Monoclinic AgHg2AlSe3S from first principles

This crystal was derived from AgHg2GaSe4 (I-42m; itself a constructed crystal) by replacing 25% of the Se by S in an ordered pattern, then replacing Ga by Al.

The geometry is from r2SCAN (our DFT code, 500 eV cutoff) under symmetry constraints. Single-point runs followed with G0W0@r2SCAN (VASP). Values from PBEsol (our DFT code) follow a separate relaxation.

Computing times, on virtual CPUs of a shared AMD EPYC server
Method | k-points | One run
r2SCAN (our DFT code) | 6×6×6 | 2.8 min on 1 CPU
PBEsol (our DFT code) | 6×6×6 | 1.7 min on 1 CPU
MS0 (VASP) | 6×6×6 | not given
r2SCAN+rVV10 (our DFT code) | 6×6×6 | 96 s on 1 CPU
HSE06 (our DFT code) | 3×3×3 | 85 s on 1 CPU
G0W0@r2SCAN (VASP) | 3×3×3 | not given
evGW@r2SCAN (VASP) | 2×2×2 | not given
One run is the wall time to compute the 8-atom cell from scratch, at fixed geometry with those k-points, plus any analysis of its bands, orbitals and charges, which differs between methods. Semilocal runs correct the energies, forces and stresses of HSE06 (our DFT code) for a coarse k-mesh, and a single run's time leaves them out.

The G0W0@r2SCAN gap is rough, as its basis and k-mesh aren't fully converged. Spin-orbit coupling is left out of the properties listed below, though the crystal holds Hg. The formation energy's elemental references include the S8 molecule.

Band gap (eV): r2SCAN gives 0.57, G0W0@r2SCAN gives 1.03, PBEsol gives 0.13
Formation energy (eV/atom): r2SCAN gives −0.512, PBEsol gives −0.406
Volume per atom (Å³): r2SCAN gives 26.07, PBEsol gives 25.44
Bulk modulus (GPa): PBEsol gives 56
Harmonic-mean electron mass (m_e): r2SCAN gives 0.079
Shear modulus (GPa): PBEsol gives 16

evGW@r2SCAN tends to overestimate gaps. The self-consistent evGW@r2SCAN in the program VASP gives a band gap of 0.99 eV.

At 0 K, r2SCAN finds no imaginary vibration at the zone centre.

The crystal is monoclinic (Cm). Its primitive cell in extended XYZ format, in Å:
8
Lattice="-2.9887 2.9887 5.7186 3.039 -3.039 5.7694 2.9873 3.0376 -5.744" pbc="T T T"
Al 0.067 -0.067 5.717
S 1.369 -1.369 4.4
Se 1.649 1.556 1.311
Se -1.394 1.394 4.478
Se 1.481 1.339 7.055
Ag 2.899 -2.899 5.707
Hg 3.061 -0.06 2.924
Hg 0.059 2.966 2.898